Relaxed structures: R-3m Bi2Se3(0001) on Fm-3m PbSe(111)

2 cells of Bi2Se3(0001) on 2 of PbSe(111), with [1-210] along [1-10]; the film is strained by +4.8% and +4.8% in the plane and −5.3% along its normal. The learned potential PET-MAD placed the film on the substrate, for up to three pairs of terminations. DFT then relaxed up to 6 Å on each side of the interface, with the rest of the substrate held and the rest of the film rigid, and the same atoms of each slab alone.

The strained slab of R-3m Bi2Se3(0001) alone (12 Bi and 18 Se atoms), relaxed in r2SCAN+rVV10:
30
Lattice="-2.1726 3.763 0 -6.5178 -3.763 0 0 0 38.4" pbc="T T F"
Se -6.515 -1.245 6.68
Se -2.17 -1.245 6.68
Bi -4.347 -2.501 8.123
Bi -2.174 1.262 8.123
Se -6.518 -3.756 9.976
Se -4.345 0.007 9.976
Bi -6.522 -1.249 11.829
Bi -2.176 -1.249 11.829
Se -4.347 -2.502 13.286
Se -2.174 1.261 13.286
Se -4.35 0.005 15.895
Se -0.005 0.005 15.895
Bi -6.524 -1.252 17.349
Bi -2.179 -1.252 17.349
Se -4.348 -2.503 19.198
Se -2.175 1.26 19.198
Bi -4.349 0.005 21.05
Bi -0.004 0.005 21.05
Se -6.519 -1.248 22.507
Se -2.174 -1.248 22.507
Se -4.35 -2.504 25.117
Se -2.178 1.259 25.117
Bi -4.352 0.002 26.571
Bi -0.006 0.002 26.571
Se -6.524 -1.251 28.396
Se -2.179 -1.25 28.396
Bi -4.351 -2.504 30.262
Bi -2.179 1.259 30.262
Se -4.351 0.005 31.689
Se -0.006 0.005 31.689
